Relaxed structures from a DFT study of In on Si's site at the intrinsic stacking fault on (111) in Si (Fd-3m)

They can include metastable forms, forms that only their symmetry keeps from distorting, and reference structures, such as a clean host or a free molecule. Many lattices were held, and may come from another functional. Learned potentials proposed many of the starting structures, and made any amorphous part.

A periodic cell with the fault and a point defect at one site (1 In and 191 Si atoms, charge -1), relaxed in r2SCAN:
192
Lattice="11.54 -6.6626 0 0 13.3252 0 0 0 25.1684" pbc="T T T"
Si 5.762 -3.327 2.324
Si 9.617 -3.332 2.331
Si 0 0 2.336
Si 3.847 0 2.331
Si 7.694 0 2.337
Si 1.924 3.331 2.331
Si 5.778 3.336 2.323
Si 9.617 3.331 2.33
Si 0 6.653 2.323
Si 3.847 6.662 2.337
Si 7.694 6.663 2.331
Si 1.924 9.993 2.331
Si 7.684 -4.436 3.101
Si 1.925 -1.112 3.12
Si 5.769 -1.11 3.121
Si 9.618 -1.113 3.121
Si 0.001 2.222 3.12
Si 3.857 2.226 3.1
Si 7.696 2.222 3.121
Si 1.924 5.55 3.121
Si 5.772 5.553 3.121
Si 9.616 5.551 3.12
Si 0.001 8.872 3.1
Si 3.846 8.884 3.121
Si 7.679 -4.434 5.448
Si 3.861 2.228 5.448
Si 0 8.867 5.447
Si 1.922 -1.11 5.473
Si 5.768 -1.11 5.478
Si 9.617 -1.114 5.477
Si 0 2.219 5.473
Si 7.696 2.222 5.477
Si 1.924 5.549 5.477
Si 5.773 5.553 5.478
Si 9.617 5.552 5.473
Si 3.844 8.884 5.478
Si 9.593 -5.539 6.231
Si 1.947 1.124 6.23
Si 0 11.077 6.231
Si 3.844 -2.22 6.266
Si 7.691 -2.222 6.259
Si 5.771 1.113 6.259
Si 9.62 1.108 6.258
Si 0.001 4.438 6.266
Si 3.85 4.44 6.259
Si 7.697 4.443 6.267
Si 1.921 7.77 6.259
Si 5.77 7.776 6.259
Si 9.607 -5.547 8.57
Si 3.842 -2.219 8.624
Si 7.695 -2.226 8.615
Si 1.932 1.115 8.569
Si 5.765 1.109 8.615
Si 9.618 1.113 8.615
Si 0 4.436 8.624
Si 3.844 4.437 8.615
Si 7.698 4.444 8.624
Si 1.921 7.776 8.615
Si 5.774 7.772 8.615
Si 0 11.093 8.57
Si 0 0 9.23
Si 5.768 -3.331 9.407
Si 9.615 -3.341 9.41
Si 3.839 0.006 9.41
Si 7.693 -0.001 9.397
Si 1.926 3.322 9.409
Si 5.772 3.332 9.407
Si 9.626 3.333 9.41
Si 0 6.66 9.406
Si 3.846 6.662 9.397
Si 7.7 6.669 9.41
Si 1.914 9.996 9.41
Si 5.76 -3.326 11.782
Si 9.58 -3.307 11.788
In 0 -0.001 11.756
Si 3.887 0.019 11.787
Si 7.693 0 11.769
Si 5.781 3.337 11.782
Si 9.613 3.286 11.787
Si 1.961 3.356 11.787
Si 0 6.65 11.782
Si 3.846 6.662 11.769
Si 7.653 6.682 11.788
Si 1.927 9.949 11.787
Si 9.487 -5.478 12.618
Si 3.834 -2.214 12.564
Si 7.671 -2.195 12.561
Si 5.803 1.116 12.561
Si 9.605 1.078 12.561
Si 2.053 1.185 12.618
Si 0 4.426 12.563
Si 7.707 4.449 12.564
Si 3.869 4.467 12.561
Si 1.934 7.741 12.561
Si 5.735 7.778 12.561
Si 0 10.954 12.618
Si 3.842 -2.218 14.94
Si 7.69 -2.218 14.935
Si 5.775 1.111 14.936
Si 9.616 1.105 14.935
Si 0 4.435 14.939
Si 3.851 4.445 14.935
Si 7.699 4.445 14.94
Si 1.925 7.768 14.936
Si 5.766 7.774 14.936
Si 9.591 -5.538 14.96
Si 1.948 1.124 14.96
Si 0 11.075 14.96
Si 5.767 -3.329 15.725
Si 9.612 -3.324 15.742
Si 0 0 15.698
Si 3.855 0.001 15.741
Si 7.694 0 15.729
Si 1.929 3.338 15.741
Si 5.774 3.332 15.725
Si 9.613 3.323 15.741
Si 0.001 6.658 15.724
Si 3.847 6.662 15.729
Si 7.685 6.663 15.742
Si 1.927 9.986 15.742
Si 5.771 -3.332 18.08
Si 9.617 -3.323 18.09
Si 0 0 18.055
Si 3.855 -0.004 18.09
Si 7.694 -0.001 18.083
Si 1.924 3.34 18.089
Si 5.77 3.331 18.08
Si 9.61 3.327 18.09
Si 0.001 6.663 18.08
Si 3.847 6.662 18.083
Si 7.686 6.658 18.09
Si 1.931 9.989 18.09
Si 7.694 -4.442 18.867
Si 1.921 -1.109 18.859
Si 5.775 -1.114 18.873
Si 9.618 -1.105 18.873
Si 0.001 2.218 18.859
Si 3.847 2.221 18.867
Si 7.69 2.218 18.873
Si 5.766 5.549 18.873
Si 1.924 5.557 18.873
Si 9.62 5.554 18.859
Si 0.001 8.883 18.867
Si 3.852 8.881 18.873
Si 7.694 -4.442 21.222
Si 1.923 -1.11 21.214
Si 5.774 -1.112 21.225
Si 9.618 -1.107 21.225
Si 0.001 2.218 21.214
Si 3.848 2.221 21.222
Si 7.691 2.219 21.225
Si 1.924 5.555 21.225
Si 5.768 5.55 21.225
Si 9.62 5.553 21.214
Si 0.001 8.883 21.222
Si 3.851 8.882 21.225
Si 9.619 -5.553 22.005
Si 3.846 -2.22 22.002
Si 7.696 -2.221 22.01
Si 1.924 1.11 22.005
Si 5.77 1.109 22.01
Si 9.617 1.112 22.01
Si 0.001 4.439 22.002
Si 3.846 4.441 22.01
Si 7.697 4.443 22.002
Si 1.925 7.775 22.01
Si 5.773 7.772 22.01
Si 0.001 11.105 22.005
Si 9.618 -5.553 24.36
Si 3.844 -2.219 24.354
Si 7.695 -2.221 24.363
Si 1.924 1.11 24.36
Si 5.771 1.11 24.363
Si 9.617 1.111 24.363
Si 0.001 4.438 24.354
Si 3.847 4.442 24.363
Si 7.697 4.444 24.354
Si 1.924 7.773 24.363
Si 5.771 7.773 24.363
Si 0.001 11.105 24.36
Si 5.766 -3.328 25.141
Si 9.619 -3.332 25.146
Si 0.001 0 25.149
Si 3.847 -0.001 25.146
Si 7.694 0 25.15
Si 1.924 3.331 25.146
Si 5.776 3.334 25.14
Si 9.618 3.332 25.145
Si 0.001 6.657 25.14
Si 3.848 6.663 25.15
Si 7.695 6.662 25.146
Si 1.925 9.995 25.146

A periodic cell with the fault and a point defect at one site (1 In and 191 Si atoms, charge -1), relaxed in r2SCAN:
192
Lattice="11.54 -6.6626 0 0 13.3252 0 0 0 25.1684" pbc="T T T"
Si 5.759 -3.325 2.319
Si 9.617 -3.334 2.333
Si 0 0 2.341
Si 3.845 0.001 2.333
Si 7.694 0 2.336
Si 1.924 3.329 2.333
Si 5.782 3.338 2.318
Si 9.619 3.332 2.333
Si 0 6.649 2.318
Si 3.847 6.663 2.336
Si 7.696 6.664 2.333
Si 1.922 9.995 2.333
Si 7.678 -4.433 3.095
Si 1.924 -1.11 3.129
Si 5.768 -1.108 3.119
Si 9.617 -1.114 3.119
Si 0.001 2.221 3.129
Si 3.863 2.23 3.095
Si 7.697 2.222 3.119
Si 1.924 5.549 3.119
Si 5.773 5.554 3.119
Si 9.617 5.552 3.129
Si 0.001 8.865 3.095
Si 3.844 8.885 3.119
Si 7.678 -4.433 5.439
Si 3.862 2.229 5.439
Si 0 8.865 5.439
Si 1.92 -1.109 5.486
Si 5.768 -1.108 5.475
Si 9.616 -1.114 5.475
Si 0 2.217 5.486
Si 7.696 2.221 5.475
Si 1.925 5.549 5.475
Si 5.772 5.554 5.475
Si 9.62 5.554 5.486
Si 3.844 8.884 5.475
Si 9.584 -5.533 6.238
Si 1.956 1.129 6.237
Si 0 11.066 6.238
Si 3.845 -2.22 6.263
Si 7.689 -2.222 6.257
Si 5.772 1.115 6.257
Si 9.62 1.107 6.256
Si 0.001 4.44 6.263
Si 3.852 4.441 6.257
Si 7.695 4.442 6.263
Si 1.921 7.769 6.257
Si 5.769 7.777 6.257
Si 9.488 -5.478 8.563
Si 3.834 -2.214 8.62
Si 7.671 -2.199 8.615
Si 5.8 1.118 8.615
Si 9.608 1.08 8.615
Si 2.052 1.184 8.563
Si 0 4.427 8.62
Si 7.705 4.449 8.62
Si 3.869 4.463 8.615
Si 1.931 7.743 8.615
Si 5.739 7.78 8.615
Si 0 10.955 8.563
Si 5.76 -3.326 9.397
Si 9.581 -3.306 9.391
In 0 0 9.4
Si 3.887 0.018 9.391
Si 7.693 0 9.396
Si 5.78 3.337 9.397
Si 9.612 3.287 9.391
Si 1.96 3.356 9.391
Si 0 6.651 9.396
Si 3.847 6.662 9.396
Si 7.653 6.681 9.391
Si 1.927 9.95 9.391
Si 5.768 -3.331 11.772
Si 9.615 -3.341 11.769
Si 3.839 0.006 11.769
Si 7.694 0 11.77
Si 1.925 3.322 11.769
Si 5.772 3.332 11.772
Si 9.626 3.334 11.769
Si 0 6.66 11.772
Si 3.847 6.662 11.77
Si 7.701 6.668 11.769
Si 1.914 9.997 11.769
Si 0 0 11.925
Si 9.61 -5.549 12.608
Si 3.843 -2.219 12.559
Si 7.696 -2.223 12.562
Si 1.929 1.114 12.609
Si 5.767 1.108 12.562
Si 9.616 1.113 12.562
Si 0 4.437 12.559
Si 3.844 4.44 12.562
Si 7.697 4.444 12.559
Si 1.924 7.776 12.562
Si 5.773 7.771 12.562
Si 0 11.097 12.608
Si 3.843 -2.219 14.935
Si 7.692 -2.221 14.936
Si 5.772 1.111 14.936
Si 9.617 1.108 14.936
Si 0 4.437 14.935
Si 3.849 4.442 14.936
Si 7.697 4.444 14.935
Si 1.924 7.771 14.936
Si 5.769 7.774 14.936
Si 9.599 -5.542 14.967
Si 1.941 1.121 14.967
Si 0 11.084 14.967
Si 5.768 -3.33 15.725
Si 9.614 -3.323 15.74
Si 0 0 15.723
Si 3.856 -0.002 15.74
Si 7.694 0 15.725
Si 1.927 3.34 15.74
Si 5.773 3.333 15.725
Si 9.611 3.324 15.74
Si 0.001 6.659 15.725
Si 3.847 6.663 15.725
Si 7.685 6.661 15.74
Si 1.93 9.987 15.74
Si 5.771 -3.332 18.08
Si 9.617 -3.325 18.09
Si 0 0 18.074
Si 3.852 -0.004 18.09
Si 7.694 0 18.08
Si 1.923 3.338 18.089
Si 5.77 3.331 18.08
Si 9.611 3.328 18.089
Si 0 6.663 18.08
Si 3.847 6.663 18.08
Si 7.688 6.659 18.089
Si 1.929 9.991 18.089
Si 7.694 -4.442 18.868
Si 1.923 -1.11 18.865
Si 5.775 -1.113 18.871
Si 9.617 -1.106 18.871
Si 0.001 2.22 18.865
Si 3.847 2.221 18.867
Si 7.69 2.218 18.871
Si 5.767 5.55 18.871
Si 1.924 5.557 18.871
Si 9.618 5.553 18.866
Si 0 8.883 18.867
Si 3.851 8.881 18.871
Si 7.694 -4.442 21.223
Si 1.923 -1.11 21.218
Si 5.773 -1.112 21.224
Si 9.617 -1.108 21.224
Si 0.001 2.219 21.218
Si 3.847 2.221 21.222
Si 7.691 2.219 21.224
Si 1.924 5.555 21.224
Si 5.768 5.551 21.224
Si 9.619 5.553 21.218
Si 0.001 8.884 21.222
Si 3.85 8.882 21.224
Si 9.618 -5.552 22.008
Si 3.846 -2.22 22.002
Si 7.696 -2.221 22.01
Si 1.924 1.11 22.008
Si 5.77 1.109 22.01
Si 9.617 1.112 22.01
Si 0.001 4.44 22.001
Si 3.846 4.442 22.01
Si 7.696 4.443 22.002
Si 1.925 7.775 22.01
Si 5.772 7.772 22.01
Si 0.001 11.105 22.008
Si 9.618 -5.553 24.363
Si 3.843 -2.219 24.353
Si 7.695 -2.221 24.363
Si 1.923 1.11 24.362
Si 5.77 1.11 24.363
Si 9.617 1.111 24.363
Si 0.001 4.437 24.353
Si 3.847 4.441 24.363
Si 7.698 4.444 24.353
Si 1.924 7.774 24.363
Si 5.771 7.773 24.363
Si 0.001 11.105 24.362
Si 5.764 -3.327 25.137
Si 9.619 -3.332 25.147
Si 3.846 -0.001 25.147
Si 7.694 0 25.149
Si 1.923 3.331 25.147
Si 5.778 3.335 25.137
Si 9.617 3.333 25.147
Si 0.001 6.655 25.137
Si 3.847 6.663 25.149
Si 7.695 6.662 25.147
Si 1.924 9.995 25.147
Si 0.001 0 25.153

A periodic cell with the fault and a point defect at one site (1 In and 191 Si atoms, charge -1), relaxed in r2SCAN:
192
Lattice="11.54 -6.6626 0 0 13.3252 0 0 0 25.1684" pbc="T T T"
Si 5.769 -3.33 2.336
Si 9.603 -3.323 2.306
Si 0.001 0.001 2.333
Si 3.846 0 2.333
Si 7.692 0.001 2.336
Si 1.923 3.331 2.333
Si 5.784 3.34 2.306
Si 9.618 3.332 2.336
Si 0 6.661 2.336
Si 3.847 6.661 2.336
Si 7.694 6.664 2.336
Si 1.923 9.978 2.306
Si 7.694 -4.439 3.118
Si 11.516 -4.428 3.091
Si 5.769 -1.109 3.123
Si 9.615 -1.112 3.118
Si 3.871 2.235 3.091
Si 7.693 2.224 3.118
Si 1.924 5.552 3.123
Si 5.772 5.551 3.118
Si 9.618 5.553 3.123
Si 0.003 8.883 3.118
Si 3.845 8.883 3.118
Si 1.923 12.188 3.091
Si 11.53 -4.436 5.432
Si 3.857 2.227 5.432
Si 1.923 12.203 5.432
Si 7.7 -4.445 5.476
Si 5.771 -1.111 5.481
Si 9.622 -1.114 5.476
Si 7.687 2.218 5.476
Si 5.764 5.548 5.476
Si 1.923 5.554 5.481
Si 9.615 5.551 5.48
Si 0 8.89 5.476
Si 3.846 8.891 5.476
Si 1.923 1.11 6.089
Si 9.624 -5.553 6.266
Si 3.844 -2.214 6.266
Si 7.697 -2.223 6.263
Si 5.763 1.11 6.266
Si 9.617 1.111 6.254
Si 0.005 4.436 6.266
Si 3.843 4.436 6.266
Si 7.69 4.44 6.263
Si 1.923 7.778 6.263
Si 5.77 7.773 6.254
Si 0.003 11.111 6.266
Si 7.703 -2.226 8.62
Si 11.534 -2.181 8.627
In 1.923 1.11 8.603
Si 5.808 1.094 8.627
Si 9.616 1.11 8.609
Si 7.683 4.436 8.62
Si 11.507 4.417 8.627
Si 3.852 4.482 8.627
Si 1.923 7.784 8.62
Si 5.77 7.773 8.609
Si 9.578 7.757 8.627
Si 3.879 11.079 8.627
Si 9.628 -3.338 9.403
Si 7.725 -0.005 9.396
Si 11.529 0.029 9.395
Si 5.759 3.325 9.403
Si 9.596 3.307 9.396
Si 3.858 6.692 9.396
Si 7.662 6.657 9.396
Si 1.923 10.007 9.403
Si 5.79 9.969 9.395
Si 3.976 -0.075 9.456
Si 1.923 3.48 9.456
Si 11.411 6.588 9.456
Si 5.773 -3.334 11.771
Si 9.622 -3.334 11.778
Si 3.872 -0.015 11.798
Si 7.697 -0.001 11.771
Si 5.765 3.328 11.778
Si 9.614 3.329 11.771
Si 1.923 3.36 11.798
Si 11.515 6.648 11.798
Si -0.001 6.667 11.771
Si 3.848 6.666 11.771
Si 7.69 6.661 11.771
Si 1.923 10 11.778
Si 1.923 1.11 12.539
Si 7.696 -2.223 12.564
Si 11.536 -2.212 12.582
Si 5.779 1.109 12.583
Si 9.617 1.11 12.567
Si 7.69 4.44 12.564
Si 11.535 4.434 12.583
Si 3.851 4.45 12.583
Si 1.923 7.776 12.564
Si 5.77 7.773 12.567
Si 9.607 7.772 12.583
Si 3.852 11.096 12.582
Si 9.61 -5.549 14.949
Si 7.693 -2.221 14.938
Si 11.534 -2.216 14.949
Si 1.924 1.11 14.915
Si 5.777 1.113 14.949
Si 9.617 1.111 14.938
Si 3.853 4.446 14.949
Si 7.693 4.442 14.938
Si 1.924 7.773 14.938
Si 5.77 7.773 14.939
Si -0.001 11.097 14.949
Si 3.848 11.097 14.949
Si 5.773 -3.333 15.732
Si 9.614 -3.329 15.737
Si 0.003 0.002 15.721
Si 3.845 0.001 15.721
Si 7.697 -0.001 15.732
Si 1.924 3.329 15.721
Si 5.773 3.333 15.737
Si 9.614 3.33 15.732
Si 0 6.666 15.732
Si 3.847 6.666 15.732
Si 7.691 6.661 15.732
Si 1.924 9.991 15.737
Si 5.772 -3.332 18.084
Si 9.616 -3.33 18.087
Si 0.002 0.001 18.074
Si 3.845 0.001 18.074
Si 7.696 -0.001 18.083
Si 1.924 3.329 18.074
Si 5.772 3.332 18.088
Si 9.615 3.33 18.083
Si 0 6.665 18.084
Si 3.847 6.665 18.083
Si 7.692 6.662 18.083
Si 1.924 9.992 18.087
Si 7.694 -4.443 18.87
Si 1.924 -1.109 18.865
Si 5.768 -1.109 18.861
Si 9.618 -1.109 18.87
Si 0.002 2.221 18.865
Si 3.846 2.22 18.865
Si 7.694 2.22 18.87
Si 1.924 5.55 18.861
Si 5.769 5.553 18.87
Si 9.619 5.554 18.861
Si -0.001 8.885 18.87
Si 3.849 8.884 18.87
Si 7.693 -4.442 21.223
Si 1.924 -1.109 21.22
Si 5.767 -1.108 21.213
Si 9.617 -1.109 21.223
Si 0.001 2.221 21.22
Si 3.846 2.221 21.22
Si 7.695 2.221 21.223
Si 1.924 5.549 21.213
Si 5.77 5.554 21.223
Si 9.62 5.554 21.213
Si 0 8.883 21.223
Si 3.848 8.883 21.223
Si 9.618 -5.552 22.005
Si 3.848 -2.22 22.005
Si 7.689 -2.217 21.999
Si 1.924 1.111 22.009
Si 5.77 1.11 22.005
Si 9.617 1.111 22.011
Si 0.001 4.442 22.005
Si 3.846 4.442 22.005
Si 7.699 4.445 22
Si 1.924 7.768 22
Si 5.771 7.774 22.011
Si 0 11.106 22.005
Si 9.617 -5.551 24.358
Si 3.847 -2.221 24.358
Si 7.686 -2.216 24.351
Si 1.924 1.111 24.364
Si 5.77 1.111 24.358
Si 9.617 1.111 24.365
Si 0 4.442 24.358
Si 3.847 4.442 24.358
Si 7.702 4.447 24.351
Si 1.924 7.764 24.351
Si 5.77 7.774 24.365
Si 0 11.105 24.358
Si 5.769 -3.33 25.148
Si 9.607 -3.325 25.127
Si -0.001 0 25.148
Si 3.849 0 25.148
Si 7.692 0.001 25.148
Si 1.924 3.334 25.148
Si 5.78 3.338 25.128
Si 9.618 3.333 25.148
Si 0.001 6.662 25.148
Si 3.847 6.662 25.148
Si 7.695 6.664 25.148
Si 1.924 9.983 25.128

A periodic cell with the fault and a point defect at one site (1 In and 191 Si atoms, charge -1), relaxed in r2SCAN:
192
Lattice="11.54 -6.6626 0 0 13.3252 0 0 0 25.1684" pbc="T T T"
Si 5.766 -3.33 2.335
Si 9.6 -3.322 2.297
Si 0.003 0.002 2.344
Si 3.843 0.002 2.344
Si 7.691 0.003 2.335
Si 11.538 -0.003 2.335
Si 1.923 3.327 2.344
Si 5.786 3.341 2.297
Si 9.62 3.332 2.335
Si 3.848 6.66 2.335
Si 7.695 6.666 2.335
Si 1.923 9.975 2.297
Si 7.691 -4.437 3.117
Si 11.506 -4.422 3.094
Si 5.768 -1.109 3.122
Si 9.612 -1.111 3.117
Si 3.881 2.241 3.094
Si 7.695 2.226 3.117
Si 1.923 5.55 3.122
Si 5.775 5.552 3.117
Si 9.618 5.554 3.122
Si 0.003 8.88 3.117
Si 3.844 8.88 3.117
Si 1.923 12.176 3.094
Si 11.41 -4.367 5.42
Si 3.977 2.296 5.419
Si 1.923 12.065 5.42
Si 5.759 -1.104 5.479
Si 9.596 -1.089 5.478
Si 7.722 2.229 5.478
Si 11.532 2.193 5.478
Si 1.923 5.54 5.479
Si 5.79 5.574 5.478
Si 9.627 5.558 5.479
Si 3.855 8.855 5.478
Si 7.665 8.891 5.477
Si 11.507 -2.196 6.248
In 1.923 1.111 6.243
Si 5.808 1.128 6.248
Si 11.535 4.401 6.248
Si 3.88 4.467 6.248
Si 9.578 7.79 6.248
Si 3.851 11.064 6.248
Si 7.684 -2.215 6.255
Si 9.617 1.111 6.254
Si 7.703 4.448 6.255
Si 1.923 7.763 6.255
Si 5.77 7.773 6.254
Si 9.624 -5.551 8.608
Si 3.841 -2.215 8.609
Si 7.69 -2.219 8.612
Si 5.762 1.112 8.609
Si 9.617 1.111 8.61
Si 0.002 4.434 8.608
Si 3.844 4.434 8.609
Si 7.696 4.444 8.612
Si 1.923 7.77 8.612
Si 5.77 7.773 8.61
Si 0.005 11.111 8.608
Si 1.923 1.11 8.755
Si 9.616 -3.331 9.4
Si 3.853 -0.003 9.441
Si 7.689 0.005 9.398
Si 11.538 -0.006 9.397
Si 1.923 3.338 9.441
Si 5.771 3.332 9.4
Si 9.623 3.334 9.398
Si 3.848 6.656 9.398
Si 7.698 6.667 9.398
Si 11.534 6.66 9.441
Si 1.923 9.993 9.4
Si 5.764 9.996 9.398
Si 5.771 -3.331 11.772
Si 9.619 -3.332 11.775
Si 3.865 -0.01 11.801
Si 7.695 0 11.772
Si 5.768 3.33 11.775
Si 9.616 3.332 11.772
Si 1.924 3.352 11.801
Si 0.001 6.664 11.772
Si 3.847 6.664 11.772
Si 7.693 6.663 11.772
Si 11.522 6.653 11.801
Si 1.924 9.997 11.775
Si 7.695 -2.221 12.565
Si 11.535 -2.214 12.581
Si 1.923 1.111 12.561
Si 5.779 1.112 12.581
Si 9.617 1.111 12.563
Si 3.853 4.448 12.581
Si 7.692 4.441 12.565
Si 11.538 4.434 12.581
Si 1.924 7.775 12.565
Si 5.77 7.773 12.564
Si 9.608 7.775 12.581
Si 3.85 11.097 12.581
Si 9.613 -5.549 14.948
Si 7.693 -2.22 14.938
Si 11.536 -2.218 14.948
Si 1.924 1.111 14.931
Si 5.775 1.113 14.948
Si 9.617 1.111 14.936
Si 3.852 4.445 14.948
Si 7.694 4.442 14.938
Si 1.924 7.773 14.938
Si 5.77 7.774 14.936
Si 0.001 11.1 14.948
Si 3.847 11.1 14.948
Si 5.773 -3.333 15.731
Si 9.615 -3.329 15.736
Si 0.002 0.001 15.726
Si 3.846 0.001 15.726
Si 7.697 0 15.73
Si 1.924 3.331 15.726
Si 5.773 3.333 15.737
Si 9.615 3.33 15.731
Si 0 6.666 15.731
Si 3.848 6.666 15.731
Si 7.691 6.662 15.731
Si 1.924 9.992 15.736
Si 5.772 -3.332 18.083
Si 9.616 -3.33 18.088
Si 0.002 0.001 18.078
Si 3.845 0.001 18.078
Si 7.695 0 18.082
Si 1.924 3.33 18.078
Si 5.771 3.332 18.088
Si 9.615 3.331 18.082
Si 0 6.665 18.083
Si 3.847 6.665 18.082
Si 7.692 6.662 18.082
Si 1.924 9.993 18.088
Si 7.693 -4.443 18.87
Si 1.924 -1.109 18.867
Si 5.769 -1.109 18.86
Si 9.618 -1.109 18.87
Si 0.001 2.221 18.867
Si 3.846 2.221 18.867
Si 7.694 2.22 18.87
Si 1.924 5.551 18.86
Si 5.769 5.554 18.87
Si 9.619 5.554 18.86
Si -0.001 8.884 18.87
Si 3.848 8.884 18.87
Si 7.693 -4.442 21.223
Si 1.924 -1.109 21.222
Si 5.766 -1.107 21.212
Si 9.617 -1.109 21.223
Si 0.001 2.221 21.222
Si 3.846 2.221 21.222
Si 7.694 2.221 21.223
Si 1.923 5.547 21.212
Si 5.77 5.553 21.223
Si 9.621 5.555 21.212
Si 0 8.883 21.223
Si 3.847 8.883 21.223
Si 9.618 -5.552 22.006
Si 3.847 -2.219 22.006
Si 7.686 -2.216 21.997
Si 1.924 1.111 22.012
Si 5.77 1.11 22.006
Si 9.617 1.111 22.01
Si 0.001 4.442 22.006
Si 3.846 4.442 22.006
Si 7.701 4.447 21.996
Si 1.924 7.765 21.997
Si 5.77 7.774 22.011
Si 0 11.106 22.006
Si 7.681 -2.213 24.346
Si 7.706 4.45 24.346
Si 1.923 7.759 24.346
Si 9.619 -5.551 24.36
Si 3.844 -2.22 24.36
Si 1.923 1.111 24.368
Si 5.768 1.112 24.36
Si 9.617 1.111 24.365
Si 0 4.44 24.36
Si 3.847 4.44 24.36
Si 5.77 7.774 24.365
Si 0.002 11.105 24.36
Si 5.767 -3.329 25.147
Si 9.6 -3.321 25.121
Si 7.69 0.003 25.147
Si 5.787 3.342 25.121
Si 9.62 3.333 25.147
Si 0 6.659 25.147
Si 3.847 6.659 25.147
Si 7.697 6.665 25.147
Si 1.923 9.975 25.121
Si 0 0 25.156
Si 3.847 0 25.156
Si 1.923 3.332 25.155
